Relaxed point defects in GaGeTe (R-3m)

Each is one defect in a periodic cell, named by the atoms that it adds and removes. Nearby atoms may have rearranged, and its site needn't be the most stable one. Unless it was free, the lattice is the bulk crystal's, which may come from another functional.

Ge in place of one Ga atom (Ga15Ge17Te16, charge -1), relaxed in r2SCAN+rVV10:
48
Lattice="2.0248 -10.5213 0 -10.1241 -3.5071 0 0 -4.6761 -11.6913" pbc="T T T"
Ge -6.065 -17.525 -11.287
Ge -8.065 -14.022 -11.284
Ge -4.034 -14.015 -11.298
Ge 0.005 -14.026 -11.298
Ge -6.065 -10.514 -11.301
Ge -4.045 -7.023 -11.296
Ge 0.023 -6.993 -11.3
Ge -2.002 -10.516 -11.203
Ga -8.086 -14.037 -8.851
Ga -4.055 -14.032 -8.857
Ga -0.006 -14.043 -8.859
Ga -6.076 -10.533 -8.864
Ga -8.105 -7.032 -8.852
Ga -4.062 -7.046 -8.859
Ga -0.007 -7.036 -8.867
Ga -2.039 -10.565 -8.779
Te -6.063 -15.219 -7.576
Te -8.1 -11.7 -7.582
Te 0.022 -11.716 -7.561
Te -6.076 -8.208 -7.577
Te -2.025 -8.193 -7.574
Te -4.047 -4.701 -7.595
Te 0.001 -4.699 -7.592
Te -4.08 -11.719 -7.539
Te 0.016 -7.04 -4.171
Te -1.989 -3.433 -4.203
Te -8.1 -13.982 -4.069
Te -4.085 -14.014 -4.091
Te -2.048 -10.561 -4.094
Te -6.08 -10.462 -4.068
Te -4.067 -7.007 -4.142
Te -8.202 -7.029 -4.01
Ga -2.027 -8.179 -2.885
Ga -6.15 -8.08 -2.865
Ga -8.093 -4.736 -2.861
Ga -4.008 -4.654 -2.891
Ga -4.069 -11.695 -2.837
Ga 0.019 -11.686 -2.844
Ga -8.104 -11.636 -2.83
Ge -1.214 -5.348 -2.411
Ge -8.097 -11.676 -0.395
Ge -4.048 -11.677 -0.4
Ge -6.056 -8.168 -0.425
Ge -2.015 -8.154 -0.416
Ge -4.024 -4.681 -0.416
Ge 0.033 -4.655 -0.381
Ge -8.088 -4.649 -0.418
Ge -2.023 -1.168 -0.403

Ge in place of one Ga atom (Ga15Ge17Te16, charge -3), loosely relaxed in r2SCAN+rVV10:
48
Lattice="2.0248 -10.5213 0 -10.1241 -3.5071 0 0 -4.6761 -11.6913" pbc="T T T"
Ge -6.16 -17.514 -11.339
Ge -8.171 -13.993 -11.323
Ge -4.067 -14.002 -11.326
Ge -0.038 -13.995 -11.294
Ge -6.053 -10.519 -11.312
Ge -4.061 -7.009 -11.329
Ge -2.029 -10.533 -11.161
Ge -0.019 -6.973 -11.175
Ga -8.124 -14.073 -8.892
Ga -4.085 -14.018 -8.888
Ga 0.012 -14.014 -8.856
Ga -6.022 -10.57 -8.895
Ga -8.179 -7.023 -8.895
Ga -4.061 -7.037 -8.905
Ga -2.069 -10.573 -8.752
Ga -0.011 -6.994 -8.758
Te -6.103 -8.206 -7.664
Te -6.083 -15.219 -7.596
Te -8.041 -11.727 -7.629
Te -2.082 -8.188 -7.557
Te -4.066 -4.683 -7.634
Te -4.091 -11.751 -7.479
Te 0.005 -11.705 -7.513
Te -0.013 -4.647 -7.49
Te 0.03 -7.675 -4.718
Te -7.961 -6.93 -4.206
Te -3.987 -6.994 -4.101
Te -8.001 -14.103 -4.023
Te -4.053 -14.016 -3.999
Te -6.048 -10.5 -4.049
Te -1.914 -3.527 -4.021
Te -2.037 -10.482 -3.914
Ga -8.207 -11.632 -2.989
Ga -6.064 -8.116 -2.886
Ga -3.976 -4.673 -2.855
Ga -3.991 -11.696 -2.8
Ga 0.006 -11.675 -2.834
Ge -0.089 -5.177 -2.774
Ga -8.051 -4.789 -2.798
Ga -1.69 -7.152 -2.715
Ge -8.189 -11.637 -0.509
Ge -2.04 -8.143 -0.47
Ge -4.109 -11.682 -0.381
Ge -6.119 -8.177 -0.441
Ge -8.123 -4.683 -0.363
Ge -4.016 -4.691 -0.407
Ge -2.018 -1.14 -0.388
Ge -0.113 -4.588 -0.344

Ge in place of one Ga atom (Ga15Ge17Te16, charge -5), loosely relaxed in r2SCAN+rVV10:
48
Lattice="2.0248 -10.5213 0 -10.1241 -3.5071 0 0 -4.6761 -11.6913" pbc="T T T"
Ge -6.051 -17.565 -11.292
Ge -8.071 -14.008 -11.325
Ge -4.051 -14.016 -11.333
Ge -2.051 -10.48 -11.282
Ge -3.978 -7.07 -11.35
Ge 0.013 -14.035 -11.201
Ge -6.046 -10.522 -11.208
Ge -0.034 -7.035 -11.191
Ga -4.11 -14.052 -8.906
Ga -8.08 -13.971 -8.914
Ga -2.114 -10.497 -8.864
Ga -8.11 -7.069 -8.864
Ga -4.082 -7.086 -8.947
Ga -0.027 -13.934 -8.774
Ga -6.165 -10.625 -8.784
Ga -0.042 -7.002 -8.777
Te -4.12 -4.756 -7.697
Te -6.093 -15.233 -7.593
Te -0.007 -11.501 -7.612
Te -6.077 -8.237 -7.591
Te -4.085 -11.773 -7.512
Te -2.094 -8.173 -7.536
Te 0.009 -4.636 -7.52
Te -8.181 -11.756 -7.444
Te -2.521 -3.217 -5.136
Te -3.926 -7.024 -4.093
Te -8.018 -14.066 -4.031
Te -3.944 -14.09 -3.976
Te -6.032 -10.498 -3.966
Te -8.108 -7.009 -4.033
Te -1.872 -10.585 -3.95
Te 0.043 -6.938 -3.947
Ga -3.375 -4.627 -2.954
Ga 0.322 -12.257 -2.895
Ga -6.048 -8.043 -2.867
Ga -8.123 -11.712 -2.804
Ga -3.939 -11.739 -2.837
Ga -1.917 -8.232 -2.812
Ga -7.999 -4.713 -2.791
Ge -0.86 -4.142 -2.741
Ge -4.084 -4.697 -0.554
Ge -2.003 -1.136 -0.456
Ge -8.096 -11.694 -0.354
Ge -4.01 -11.712 -0.394
Ge -6.074 -8.134 -0.428
Ge -1.994 -8.147 -0.366
Ge -0.022 -4.661 -0.405
Ge -8.122 -4.738 -0.34

Ge in place of one Ga atom (Ga15Ge17Te16, charge -2, atomic moments summing to 0.5 μB), loosely relaxed in r2SCAN+rVV10:
48
Lattice="2.0248 -10.5213 0 -10.1241 -3.5071 0 0 -4.6761 -11.6913" pbc="T T T"
Ge -6.105 -17.504 -11.335
Ge -8.115 -14.003 -11.329
Ge -4.009 -14.005 -11.331
Ge 0.004 -13.997 -11.298
Ge -6.035 -10.507 -11.301
Ge -4.038 -7.008 -11.312
Ge -2.002 -10.506 -11.195
Ge 0.005 -6.95 -11.208
Ga -8.09 -14.061 -8.902
Ga -4.035 -14.016 -8.895
Ga 0.031 -14.009 -8.861
Ga -6.017 -10.539 -8.883
Ga -8.131 -7.019 -8.898
Ga -4.038 -7.033 -8.885
Ga -2.037 -10.538 -8.785
Ga -0.004 -6.977 -8.789
Te -8.042 -11.717 -7.653
Te -6.044 -15.216 -7.619
Te 0.029 -11.685 -7.555
Te -6.081 -8.189 -7.633
Te -2.045 -8.18 -7.558
Te -4.032 -4.68 -7.628
Te -4.056 -11.728 -7.527
Te 0.015 -4.633 -7.522
Te 0.118 -7.535 -4.666
Te -6.035 -10.514 -4.059
Te -4.056 -6.967 -4.116
Te -2.057 -3.447 -4.074
Te -8.038 -14.113 -4.036
Te -4.121 -14.061 -4.035
Te -2.08 -10.457 -3.962
Te -8.203 -7.145 -3.95
Ga -8.146 -11.681 -2.955
Ga -4.056 -4.653 -2.851
Ga -4.006 -11.718 -2.823
Ga -0.047 -11.622 -2.832
Ga -6.061 -8.164 -2.838
Ga -1.762 -7.411 -2.8
Ga -8.111 -4.822 -2.785
Ge -0.425 -5.152 -2.726
Ge -8.139 -11.651 -0.49
Ge -4.061 -11.68 -0.398
Ge -6.06 -8.171 -0.406
Ge -1.992 -8.122 -0.447
Ge -8.093 -4.664 -0.363
Ge -4.007 -4.677 -0.406
Ge -2.015 -1.137 -0.394
Ge -0.041 -4.582 -0.331

Ge in place of one Ga atom (Ga15Ge17Te16, charge -4, atomic moments summing to 0.6 μB), loosely relaxed in r2SCAN+rVV10:
48
Lattice="2.0248 -10.5213 0 -10.1241 -3.5071 0 0 -4.6761 -11.6913" pbc="T T T"
Ge -6.062 -17.563 -11.293
Ge -0.002 -14.065 -11.295
Ge -8.047 -14.031 -11.3
Ge -4.043 -14.018 -11.312
Ge -6.058 -10.503 -11.275
Ge -4.018 -7.062 -11.334
Ge -2.052 -10.494 -11.235
Ge -0.028 -7.038 -11.183
Ga -8.07 -14.007 -8.892
Ga -4.109 -14.042 -8.884
Ga -0.012 -14.027 -8.86
Ga -4.071 -7.086 -8.929
Ga -8.122 -7.045 -8.863
Ga -6.1 -10.579 -8.839
Ga -2.115 -10.512 -8.831
Ga -0.04 -7.006 -8.776
Te -0.006 -11.611 -7.659
Te -4.105 -4.742 -7.683
Te -6.082 -15.232 -7.559
Te -6.087 -8.22 -7.587
Te -4.088 -11.757 -7.499
Te -8.125 -11.728 -7.515
Te -2.069 -8.184 -7.52
Te -0.002 -4.647 -7.516
Te -2.605 -3.145 -5.009
Te -8.074 -14.032 -4.063
Te -3.981 -6.988 -4.097
Te -6.053 -10.479 -3.997
Te -8.119 -6.989 -4.038
Te 0.012 -6.908 -3.971
Te -3.988 -14.069 -3.941
Te -1.9 -10.531 -3.922
Ga -3.959 -11.711 -2.851
Ga -6.075 -8.051 -2.862
Ga -3.233 -4.696 -2.905
Ga -1.609 -1.793 -2.909
Ga -8.132 -11.668 -2.83
Ga -1.978 -8.185 -2.835
Ga -8.052 -4.666 -2.828
Ge -0.726 -4.227 -2.634
Ge -4.047 -4.685 -0.537
Ge -2.012 -1.209 -0.483
Ge -8.099 -11.701 -0.386
Ge -4.034 -11.699 -0.408
Ge -6.061 -8.144 -0.427
Ge -2.011 -8.137 -0.389
Ge -8.144 -4.723 -0.378
Ge -0.002 -4.69 -0.309

Ge in place of one Te atom (Ga16Ge17Te15, charge -2), relaxed in r2SCAN+rVV10:
48
Lattice="2.0248 -10.5213 0 -10.1241 -3.5071 0 0 -4.6761 -11.6913" pbc="T T T"
Ge -8.11 -14.053 -11.305
Ge -4.044 -14.029 -11.327
Ge -6.091 -10.516 -11.302
Ge -2.02 -10.533 -11.323
Ge -4.038 -7.011 -11.301
Ge -6.085 -17.533 -11.213
Ge 0.016 -14.043 -11.2
Ge 0.002 -7.03 -11.223
Ga -4.045 -14.084 -8.893
Ga -8.103 -14.049 -8.863
Ga -6.089 -10.536 -8.86
Ga -1.995 -10.546 -8.888
Ga -4.059 -7.052 -8.861
Ga -8.396 -7.194 -8.754
Ga -0.02 -6.745 -8.764
Ga 0.28 -14.228 -8.747
Te -6.065 -15.238 -7.658
Te -8.111 -11.711 -7.652
Te -4.031 -11.728 -7.657
Te -6.093 -8.199 -7.652
Te -2.013 -8.221 -7.654
Te -4.033 -4.7 -7.657
Te 0.009 -11.743 -7.649
Ge 0.008 -4.737 -7.372
Te 0.007 -6.987 -4.165
Te -8.103 -14.007 -4.121
Te -4.056 -13.999 -4.115
Te -6.071 -10.494 -4.111
Te -2.022 -10.497 -4.116
Te -8.094 -6.982 -4.13
Te -4.043 -6.995 -4.104
Te -2.03 -3.475 -4.123
Ga 0.01 -4.655 -2.862
Ga -8.105 -11.667 -2.843
Ga -4.042 -11.664 -2.827
Ga 0.009 -11.665 -2.825
Ga -6.072 -8.155 -2.839
Ga -1.98 -8.159 -2.84
Ga -8.097 -4.656 -2.827
Ga -4.046 -4.649 -2.846
Ge -8.109 -11.717 -0.407
Ge -4.069 -11.703 -0.393
Ge -6.092 -8.18 -0.407
Ge -1.991 -8.203 -0.399
Ge -8.134 -4.655 -0.393
Ge -4.059 -4.674 -0.412
Ge -0.002 -4.664 -0.418
Ge -2.005 -1.159 -0.392

Ge in place of one Te atom (Ga16Ge17Te15, charge -1, atomic moments summing to 0.5 μB), loosely relaxed in r2SCAN+rVV10:
48
Lattice="2.0248 -10.5213 0 -10.1241 -3.5071 0 0 -4.6761 -11.6913" pbc="T T T"
Ge -8.099 -14.044 -11.3
Ge -4.046 -14.028 -11.317
Ge 0.002 -14.038 -11.264
Ge -6.076 -10.52 -11.3
Ge -2.024 -10.527 -11.312
Ge -4.042 -7.018 -11.294
Ge -6.075 -17.535 -11.239
Ge 0.001 -7.01 -11.229
Ga -8.1 -14.066 -8.86
Ga -4.046 -14.073 -8.888
Ga -2.021 -10.555 -8.88
Ga -6.082 -10.545 -8.86
Ga -4.055 -7.051 -8.855
Ga 0.136 -14.154 -8.796
Ga -8.235 -7.109 -8.769
Ga -0.007 -6.915 -8.744
Ge 0.006 -4.714 -7.73
Te -6.056 -15.218 -7.625
Te -8.082 -11.741 -7.616
Te -4.039 -11.735 -7.636
Te -0.006 -11.726 -7.636
Te -6.065 -8.22 -7.616
Te -2.029 -8.24 -7.617
Te -4.058 -4.708 -7.63
Te -8.095 -14.008 -4.111
Te -4.061 -14.002 -4.099
Te -6.078 -10.491 -4.102
Te -2.03 -10.507 -4.092
Te -8.101 -6.985 -4.112
Te -4.046 -6.99 -4.114
Te 0.005 -6.972 -4.105
Te -2.019 -3.48 -4.13
Ga -8.096 -11.672 -2.833
Ga -4.056 -11.669 -2.82
Ga 0.016 -11.67 -2.833
Ga -6.064 -8.154 -2.837
Ga -2.013 -8.159 -2.84
Ga -8.102 -4.654 -2.816
Ga -4.043 -4.651 -2.849
Ga 0.006 -4.633 -2.827
Ge -8.102 -11.707 -0.399
Ge -4.059 -11.695 -0.386
Ge -6.083 -8.179 -0.405
Ge -2.015 -8.187 -0.407
Ge -8.118 -4.664 -0.374
Ge -4.053 -4.672 -0.413
Ge -0.001 -4.66 -0.383
Ge -2.017 -1.17 -0.391

Te in place of one Ga atom (Ga15Ge16Te17, charge -1), relaxed in r2SCAN+rVV10:
48
Lattice="2.0248 -10.5213 0 -10.1241 -3.5071 0 0 -4.6761 -11.6913" pbc="T T T"
Ge -6.098 -17.494 -11.276
Ge -4.04 -13.998 -11.307
Ge 0 -14.027 -11.302
Ge -6.038 -10.509 -11.302
Ge -2.027 -10.501 -11.302
Ge -4.062 -6.998 -11.318
Ge -0.019 -6.927 -11.232
Ge -8.027 -14.059 -11.146
Ga -4.051 -14.038 -8.863
Ga -0.004 -14.036 -8.858
Ga -6.059 -10.538 -8.872
Ga -2.035 -10.546 -8.872
Ga -4.087 -7.009 -8.892
Ga -8.123 -7.005 -8.842
Ga -0.023 -6.998 -8.806
Ga -8.036 -14.082 -8.743
Te -8.081 -11.69 -7.593
Te -4.048 -11.708 -7.579
Te -0.01 -11.696 -7.576
Te -6.082 -8.203 -7.608
Te -2.076 -8.204 -7.624
Te -4.05 -4.693 -7.596
Te -6.009 -15.228 -7.498
Te -0.004 -4.659 -7.543
Te -0.115 -7.551 -4.512
Te -2.211 -3.365 -4.345
Te -4.118 -13.998 -4.057
Te -6.135 -10.466 -4.095
Te -2.137 -10.52 -4.073
Te -4.024 -6.959 -4.075
Te -7.97 -6.802 -4.135
Te -8.095 -14.042 -4.038
Ga -0.05 -11.742 -2.924
Ga -8.223 -11.602 -2.897
Ga -2.027 -8.186 -2.878
Ga -3.978 -4.568 -2.917
Ga -4.109 -11.68 -2.833
Ga -6.065 -8.128 -2.843
Ga -8.127 -4.589 -2.751
Te 0.518 -5.078 -2.671
Ge -4.036 -4.643 -0.466
Ge -2.053 -1.154 -0.465
Ge -8.129 -11.655 -0.43
Ge -4.08 -11.662 -0.404
Ge -6.091 -8.172 -0.396
Ge -2.01 -8.156 -0.435
Ge -8.091 -4.646 -0.335
Ge 0.079 -4.63 -0.118

Te in place of one Ga atom (Ga15Ge16Te17, charge -3), relaxed in r2SCAN+rVV10:
48
Lattice="2.0248 -10.5213 0 -10.1241 -3.5071 0 0 -4.6761 -11.6913" pbc="T T T"
Ge -6.091 -17.553 -11.321
Ge 0.012 -14.075 -11.272
Ge -4.048 -13.98 -11.314
Ge -6.076 -10.542 -11.337
Ge -2.085 -10.53 -11.272
Ge -4.046 -7.026 -11.307
Ge -8.047 -14.072 -11.221
Ge -0.009 -6.955 -11.135
Ga -4.045 -14.002 -8.878
Ga -6.065 -10.587 -8.922
Ga -8.124 -7.034 -8.874
Ga -4.023 -7.019 -8.885
Ga -8.061 -14.059 -8.828
Ga 0.003 -14.076 -8.828
Ga -2.06 -10.508 -8.847
Ga -0.014 -6.947 -8.723
Te -6.046 -8.243 -7.69
Te -6.048 -15.197 -7.589
Te -8.076 -11.711 -7.576
Te -0.015 -11.698 -7.605
Te -4.077 -4.7 -7.567
Te -4.056 -11.694 -7.541
Te -2.045 -8.188 -7.528
Te 0.017 -4.62 -7.452
Te -7.392 -6.622 -4.871
Te 0.026 -7.229 -4.309
Te -2.249 -3.47 -4.307
Te -8.127 -14.16 -4.067
Te -6.145 -10.534 -4.012
Te -2.084 -10.448 -3.985
Te -4.222 -13.947 -3.914
Te -4.063 -7.069 -3.938
Ga -4.102 -4.634 -2.955
Ga -8.196 -11.762 -2.896
Ga -0.066 -11.816 -2.92
Ga -6.556 -8.141 -2.889
Ga -1.922 -8.049 -2.85
Ga -8.303 -5.121 -2.867
Ga -4.061 -11.64 -2.771
Te -9.408 -7.731 -2.478
Ge -6.106 -8.188 -0.471
Ge -4.074 -4.669 -0.49
Ge -2.025 -1.206 -0.45
Ge -8.128 -11.703 -0.436
Ge -1.982 -8.175 -0.41
Ge -8.127 -4.713 -0.434
Ge -4.064 -11.656 -0.347
Ge 0.007 -4.648 -0.065

Te in place of one Ga atom (Ga15Ge16Te17, charge -2, atomic moments summing to 0.6 μB), relaxed in r2SCAN+rVV10:
48
Lattice="2.0248 -10.5213 0 -10.1241 -3.5071 0 0 -4.6761 -11.6913" pbc="T T T"
Ge -4.099 -13.981 -11.361
Ge -6.128 -17.553 -11.329
Ge -0.016 -14.055 -11.277
Ge -6.103 -10.541 -11.323
Ge -4.068 -7.017 -11.304
Ge -8.11 -14.053 -11.249
Ge -2.126 -10.559 -11.229
Ge -0.029 -6.951 -11.105
Ga -4.069 -14.01 -8.913
Ga -6.071 -10.612 -8.906
Ga -8.152 -7.054 -8.883
Ga -4.036 -7.051 -8.887
Ga -8.078 -14.079 -8.836
Ga 0.002 -14.081 -8.841
Ga -2.089 -10.559 -8.808
Ga -0.007 -6.951 -8.699
Te -6.072 -8.255 -7.693
Te -6.042 -15.222 -7.608
Te -8.079 -11.737 -7.563
Te -0.016 -11.72 -7.587
Te -4.091 -4.707 -7.613
Te -4.087 -11.736 -7.516
Te -2.054 -8.21 -7.542
Te -0.006 -4.623 -7.437
Te -7.463 -6.69 -4.76
Te 0.032 -7.228 -4.358
Te -2.105 -3.492 -4.173
Te -8.084 -14.088 -4.077
Te -6.081 -10.538 -4.063
Te -4.126 -13.972 -3.966
Te -2.055 -10.487 -3.992
Te -3.967 -7.022 -4.034
Ga -6.213 -8.112 -2.975
Ga -8.18 -11.677 -2.914
Ga -0.006 -11.735 -2.867
Ga -1.869 -8.08 -2.871
Ga -8.239 -5.004 -2.878
Ga -4.064 -4.649 -2.883
Ga -4.045 -11.674 -2.778
Te 0.513 -4.157 -2.471
Ge -8.161 -11.686 -0.456
Ge -6.165 -8.166 -0.508
Ge -4.094 -11.669 -0.364
Ge -2.016 -8.181 -0.433
Ge -8.145 -4.716 -0.426
Ge -4.092 -4.672 -0.439
Ge -2.034 -1.191 -0.413
Ge -0.085 -4.639 -0.039

Te in place of one Ge atom (Ga16Ge15Te17, charge -2), loosely relaxed in r2SCAN+rVV10:
48
Lattice="2.0248 -10.5213 0 -10.1241 -3.5071 0 0 -4.6761 -11.6913" pbc="T T T"
Ge 0.021 -6.85 -11.377
Ge -6.066 -17.507 -11.329
Ge -4.091 -13.98 -11.269
Ge -0.053 -14.019 -11.301
Ge -5.984 -10.593 -11.268
Ge -4.014 -7.091 -11.305
Ge -8.484 -13.935 -11.24
Ge -1.717 -10.508 -10.923
Ga -0.046 -7.391 -8.967
Ga -8.012 -14.198 -8.858
Ga -0.036 -14.102 -8.863
Ga -8.096 -7.125 -8.893
Ga -4.017 -7.105 -8.876
Ga -4.137 -14.106 -8.808
Ga -6.095 -10.667 -8.824
Ga -2.243 -10.768 -8.582
Te -0.004 -4.909 -7.783
Te -8.132 -11.816 -7.563
Te -6.045 -8.289 -7.642
Te -4.085 -4.773 -7.618
Te -6.046 -15.4 -7.485
Te 0.016 -11.823 -7.507
Te -2.066 -8.292 -7.501
Te -4.279 -11.907 -7.301
Te -2.209 -3.326 -4.5
Te -7.76 -6.82 -4.389
Te 0.046 -6.978 -4.185
Te -8.037 -13.96 -4.044
Te -3.932 -13.938 -3.988
Te -6.038 -10.462 -4.008
Te -1.991 -10.327 -4.014
Te -4.015 -6.963 -4.026
Ga 0.106 -4.36 -3.707
Ga 0.026 -11.687 -2.9
Ga -3.967 -11.59 -2.764
Ga -8.004 -4.636 -2.835
Ga -8.079 -11.597 -2.734
Ga -6.058 -8.112 -2.716
Ga -1.963 -7.986 -2.689
Ga -3.854 -4.619 -2.722
Te -0.501 -4.205 -1.233
Ge -7.977 -4.666 -0.384
Ge -2.072 -1.124 -0.443
Ge -4.005 -11.659 -0.335
Ge -8.149 -11.616 -0.293
Ge -6.244 -8.262 -0.278
Ge -2.048 -8.053 -0.241
Ge -3.855 -4.809 -0.24

Te in place of one Ge atom (Ga16Ge15Te17, charge -4), relaxed in r2SCAN+rVV10:
48
Lattice="2.0248 -10.5213 0 -10.1241 -3.5071 0 0 -4.6761 -11.6913" pbc="T T T"
Ge -5.954 -17.703 -11.362
Ge -3.982 -14.02 -11.372
Ge 0.03 -13.983 -11.289
Ge -6.167 -10.643 -11.318
Ge -3.967 -7.063 -11.276
Te -0.742 -8.731 -11.22
Ge -2.397 -10.65 -11.091
Ge 0.076 -5.621 -10.759
Ga -8.26 -14.119 -9.208
Ga -4.138 -14.131 -8.935
Ga -6.197 -10.652 -8.877
Ga -8.281 -7.242 -8.913
Ga -0.162 -7.194 -8.87
Ga 0.027 -14.13 -8.829
Ga -4.083 -7.136 -8.849
Ga -2.27 -10.681 -8.671
Te -6.189 -15.317 -7.783
Te -8.208 -11.844 -7.648
Te -0.088 -11.754 -7.618
Te -6.136 -8.309 -7.628
Te -4.114 -4.765 -7.637
Te -4.28 -11.897 -7.462
Te -2.16 -8.312 -7.435
Te -0.087 -4.686 -7.311
Te -7.799 -6.901 -4.413
Te -7.996 -14.069 -4.137
Te -3.912 -13.935 -4.112
Te -3.883 -6.961 -4.089
Te -5.96 -10.522 -4.03
Te -1.887 -10.433 -4.032
Te 0.177 -6.907 -4.007
Te -1.848 -3.553 -3.915
Ga -7.945 -4.736 -2.957
Ga -5.99 -8.084 -2.898
Ga -8.024 -11.752 -2.8
Ga 0.128 -11.721 -2.796
Ga -3.885 -11.64 -2.774
Ga -1.832 -8.047 -2.804
Ga -3.94 -4.626 -2.797
Ga 0.613 -4.551 -2.216
Ge -6.076 -8.271 -0.459
Ge -8.127 -4.865 -0.522
Ge -7.979 -11.757 -0.364
Ge -1.965 -8.128 -0.377
Ge -4.233 -4.71 -0.376
Ge -1.996 -1.123 -0.37
Ge -3.964 -11.693 -0.339
Ge -8.317 -9.316 -0.037

Te in place of one Ge atom (Ga16Ge15Te17, charge +1, atomic moments summing to 0.5 μB), relaxed in r2SCAN+rVV10:
48
Lattice="2.0248 -10.5213 0 -10.1241 -3.5071 0 0 -4.6761 -11.6913" pbc="T T T"
Ge -6.049 -17.543 -11.294
Ge -4.033 -14.052 -11.289
Ge 0.005 -14.009 -11.277
Ge -6.081 -10.538 -11.275
Ge -4.057 -7.006 -11.285
Ge -7.865 -14.164 -11.208
Ge -2.248 -10.671 -11.177
Ge 0.016 -6.76 -11.193
Ga -4.051 -14.045 -8.851
Ga -8.112 -7.045 -8.856
Ga -4.072 -7.035 -8.854
Ga -8.091 -14.064 -8.789
Ga -0.006 -14.064 -8.842
Ga -6.074 -10.556 -8.841
Ga -2.055 -10.567 -8.763
Ga -0.003 -7.016 -8.781
Te -6.047 -15.241 -7.574
Te -8.098 -11.719 -7.577
Te 0.006 -11.726 -7.574
Te -6.078 -8.22 -7.595
Te -2.034 -8.205 -7.588
Te -4.051 -4.705 -7.587
Te -4.083 -11.742 -7.532
Te 0.002 -4.669 -7.547
Te 0.004 -7.064 -4.201
Te -8.029 -6.935 -4.198
Te -2.086 -3.438 -4.164
Te -8.098 -14.002 -4.111
Te -4.05 -13.995 -4.101
Te -6.063 -10.494 -4.122
Te -2.026 -10.482 -4.104
Te -4.047 -6.981 -4.112
Ga 0.018 -4.652 -3.153
Ga -8.079 -11.655 -2.871
Ga -6.069 -8.164 -2.872
Ga -2.02 -8.146 -2.857
Ga -8.094 -4.641 -2.853
Ga -4.037 -11.66 -2.84
Ga 0.009 -11.645 -2.846
Ga -4.054 -4.656 -2.843
Ge -8.085 -11.743 -0.435
Ge -4.059 -11.684 -0.41
Ge -6.015 -8.166 -0.435
Ge -2.029 -8.224 -0.42
Ge -8.061 -4.656 -0.417
Ge -4.097 -4.656 -0.406
Te -0.002 -4.68 -0.419
Ge -2.064 -1.128 -0.409

Te in place of one Ge atom (Ga16Ge15Te17, charge -1, atomic moments summing to 0.5 μB), relaxed in r2SCAN+rVV10:
48
Lattice="2.0248 -10.5213 0 -10.1241 -3.5071 0 0 -4.6761 -11.6913" pbc="T T T"
Ge -6.062 -17.562 -11.309
Ge -4.076 -14.041 -11.297
Ge -0.002 -13.99 -11.285
Ge -8.323 -13.937 -11.335
Ge -6.067 -10.59 -11.28
Ge -4.022 -7.052 -11.299
Ge -0.006 -6.817 -11.258
Ge -2.161 -10.634 -11.027
Ga -8.032 -14.136 -8.915
Ga -0.009 -14.079 -8.85
Ga -8.081 -7.097 -8.871
Ga -4.036 -7.076 -8.87
Ga -4.093 -14.094 -8.847
Ga -6.067 -10.629 -8.84
Ga 0.023 -7.201 -8.839
Ga -2.08 -10.655 -8.621
Te 0.014 -4.797 -7.65
Te -8.074 -11.796 -7.551
Te -6.04 -8.276 -7.62
Te -4.06 -4.742 -7.611
Te -6.041 -15.327 -7.537
Te 0.051 -11.774 -7.531
Te -2.034 -8.237 -7.533
Te -4.144 -11.834 -7.432
Te -2.137 -3.362 -4.383
Te -7.837 -6.877 -4.32
Te -8.037 -13.989 -4.072
Te -3.986 -6.972 -4.069
Te 0.065 -7.006 -4.137
Te -3.974 -13.963 -4.043
Te -6.028 -10.479 -4.05
Te -1.986 -10.401 -4.037
Ga 0.105 -4.458 -3.401
Ga 0.047 -11.678 -2.87
Ga -8.042 -11.652 -2.763
Ga -3.983 -11.63 -2.79
Ga -6.014 -8.133 -2.78
Ga -1.959 -8.06 -2.754
Ga -8.023 -4.658 -2.845
Ga -3.92 -4.631 -2.805
Te -0.681 -4.295 -0.912
Ge -4.034 -11.706 -0.362
Ge -8.042 -4.701 -0.4
Ge -2.062 -1.102 -0.416
Ge -8.089 -11.638 -0.326
Ge -6.152 -8.242 -0.345
Ge -2.046 -8.17 -0.318
Ge -4.055 -4.731 -0.345

Te in place of one Ge atom (Ga16Ge15Te17, charge -3, atomic moments summing to 0.6 μB), loosely relaxed in r2SCAN+rVV10:
48
Lattice="2.0248 -10.5213 0 -10.1241 -3.5071 0 0 -4.6761 -11.6913" pbc="T T T"
Ge -8.289 -14.016 -11.573
Ge -4.049 -13.982 -11.366
Ge -6.014 -17.595 -11.335
Ge -0.029 -14.045 -11.276
Ge -6.16 -10.583 -11.289
Te -0.447 -8.791 -11.271
Ge -4.049 -7.044 -11.283
Ge -2.281 -10.597 -11.151
Ge 0.047 -5.57 -10.755
Ga -8.146 -14.101 -9.066
Ga -4.124 -14.083 -8.917
Ga -6.176 -10.618 -8.854
Ga -8.266 -7.174 -8.871
Ga -4.097 -7.09 -8.856
Ga -0.103 -7.142 -8.863
Ga 0.041 -14.124 -8.818
Ga -2.184 -10.637 -8.729
Te -6.122 -15.291 -7.68
Te -8.174 -11.796 -7.599
Te -0.042 -11.743 -7.622
Te -6.124 -8.273 -7.624
Te -4.108 -4.731 -7.632
Te -4.204 -11.821 -7.502
Te -2.133 -8.27 -7.51
Te -0.067 -4.668 -7.313
Te -7.877 -6.906 -4.364
Te 0.103 -7.076 -4.178
Te -8.021 -14.104 -4.124
Te -3.917 -13.972 -4.104
Te -3.94 -7.002 -4.092
Te -6.02 -10.522 -4.039
Te -1.923 -10.512 -4.05
Te -1.774 -3.638 -3.821
Ga -6.048 -8.101 -2.893
Ga -7.962 -4.725 -2.921
Ga -8.083 -11.77 -2.849
Ga 0.107 -11.763 -2.794
Ga -3.95 -11.661 -2.798
Ga -1.883 -8.123 -2.841
Ga -3.943 -4.668 -2.798
Ga 0.662 -4.85 -2.393
Ge -6.144 -8.202 -0.453
Ge -8.107 -4.747 -0.488
Ge -8.1 -11.763 -0.404
Ge -4.018 -11.642 -0.364
Ge -2.002 -8.137 -0.404
Ge -4.198 -4.691 -0.375
Ge -2.024 -1.196 -0.369
